Relaxed crystal structures

Th2MgZnAs2N2 (P-4m2), relaxed in r2SCAN:
{"group": "P-4m2", "cell": {"a": 4.114, "c": 9.225}, "sites": [["Th", "2g", 0, 0.5, 0.1233], ["As", "2g", 0, 0.5, 0.6728], ["Zn", "1d", 0, 0, 0.5], ["Mg", "1c", 0.5, 0.5, 0.5], ["N", "1a", 0, 0, 0], ["N", "1b", 0.5, 0.5, 0]]}

Th2MgZnAs2N2 (P-4m2), relaxed in r2SCANh:
{"group": "P-4m2", "cell": {"a": 4.112, "c": 9.224}, "sites": [["Th", "2g", 0, 0.5, 0.1227], ["As", "2g", 0, 0.5, 0.6723], ["Zn", "1d", 0, 0, 0.5], ["Mg", "1c", 0.5, 0.5, 0.5], ["N", "1a", 0, 0, 0], ["N", "1b", 0.5, 0.5, 0]]}

ZnSi2N2 (P-3m1), relaxed in r2SCAN:
{"group": "P-3m1", "cell": {"a": 2.873, "c": 9.362}, "sites": [["Zn", "1a", 0, 0, 0], ["Si", "2c", 0, 0, 0.2618], ["N", "2d", "1/3", "2/3", 0.3214]]}

BaZn2B3As2N3 (P321), relaxed in r2SCAN:
{"group": "P321", "cell": {"a": 4.305, "c": 12.238}, "sites": [["Ba", "1a", 0, 0, 0], ["As", "2d", "1/3", "2/3", 0.1855], ["Zn", "2d", "1/3", "2/3", 0.785], ["B", "3f", 0.3333, 0, 0.5], ["N", "3f", 0.6666, 0, 0.5]]}

BaZn2B3As2N3 (P321), relaxed in r2SCAN:
{"group": "P321", "cell": {"a": 4.302, "c": 11.538}, "sites": [["Ba", "1a", 0, 0, 0], ["As", "2d", "1/3", "2/3", 0.1952], ["Zn", "2d", "1/3", "2/3", 0.769], ["B", "3f", 0.333, 0, 0.5], ["N", "1b", 0, 0, 0.5], ["N", "2d", "1/3", "2/3", 0.5094]]}

Zn3B7As2N7 (P3), relaxed in r2SCAN:
{"group": "P3", "cell": {"a": 6.61, "c": 9.745}, "sites": [["Zn", "3d", 0.5, 0.5, 0], ["As", "1b", "1/3", "2/3", 0.1378], ["As", "1c", "2/3", "1/3", 0.8621], ["N", "1a", 0, 0, 0.4998], ["N", "3d", 0.1428, 0.4285, 0.502], ["N", "3d", 0.8572, 0.5715, 0.498], ["B", "1b", "1/3", "2/3", 0.5016], ["B", "3d", 0.4762, 0.0953, 0.4994], ["B", "3d", 0.1905, 0.2382, 0.5]]}

Bi2Zn3B7N7 (P3), relaxed in r2SCAN:
{"group": "P3", "cell": {"a": 6.611, "c": 11.029}, "sites": [["Zn", "3d", 0.5, 0.5, 0], ["Bi", "1b", "1/3", "2/3", 0.1633], ["Bi", "1c", "2/3", "1/3", 0.8366], ["N", "1a", 0, 0, 0.5005], ["N", "3d", 0.1428, 0.4286, 0.5014], ["N", "3d", 0.8572, 0.5714, 0.4995], ["B", "1b", "1/3", "2/3", 0.5016], ["B", "3d", 0.4762, 0.0952, 0.5001], ["B", "3d", 0.1904, 0.2381, 0.5005]]}

Ba2Mg2Zn2B3As4N3 (P321), relaxed in r2SCAN:
{"group": "P321", "cell": {"a": 4.333, "c": 19.431}, "sites": [["Ba", "2c", 0, 0, 0.2033], ["Mg", "2d", "1/3", "2/3", 0.951], ["As", "2d", "1/3", "2/3", 0.0914], ["As", "2d", "1/3", "2/3", 0.6815], ["Zn", "2d", "1/3", "2/3", 0.3396], ["B", "3f", 0.3329, 0, 0.5], ["N", "1b", 0, 0, 0.5], ["N", "2d", "1/3", "2/3", 0.495]]}

Ba2Mg2Zn2B3As4N3 (P-1), relaxed in r2SCAN:
{"group": "P-1", "cell": {"a": 4.341, "b": 4.341, "c": 38.561, "alpha": 91.06, "beta": 87.89, "gamma": 120}, "sites": [["Mg", "2i", 0.6586, 0.3333, 0.0247], ["As", "2i", 0.3183, 0.6667, 0.046], ["Ba", "2i", 0.9665, 0, 0.1024], ["As", "2i", 0.6148, 0.3334, 0.1587], ["Mg", "2i", 0.2746, 0.6667, 0.1794], ["Zn", "2i", 0.5924, 0.3334, 0.2272], ["As", "2i", 0.2524, 0.6667, 0.2475], ["Ba", "2i", 0.901, 0.0001, 0.3026], ["As", "2i", 0.5487, 0.3334, 0.3609], ["Zn", "2i", 0.212, 0.6668, 0.3709], ["N", "2i", 0.8505, 0.0001, 0.4551], ["N", "2i", 0.1842, 0.6668, 0.4541], ["N", "2i", 0.5168, 0.3334, 0.4562], ["B", "2i", 0.1842, 0.0011, 0.455], ["B", "2i", 0.8495, 0.3328, 0.455], ["B", "2i", 0.5179, 0.6665, 0.4551]]}
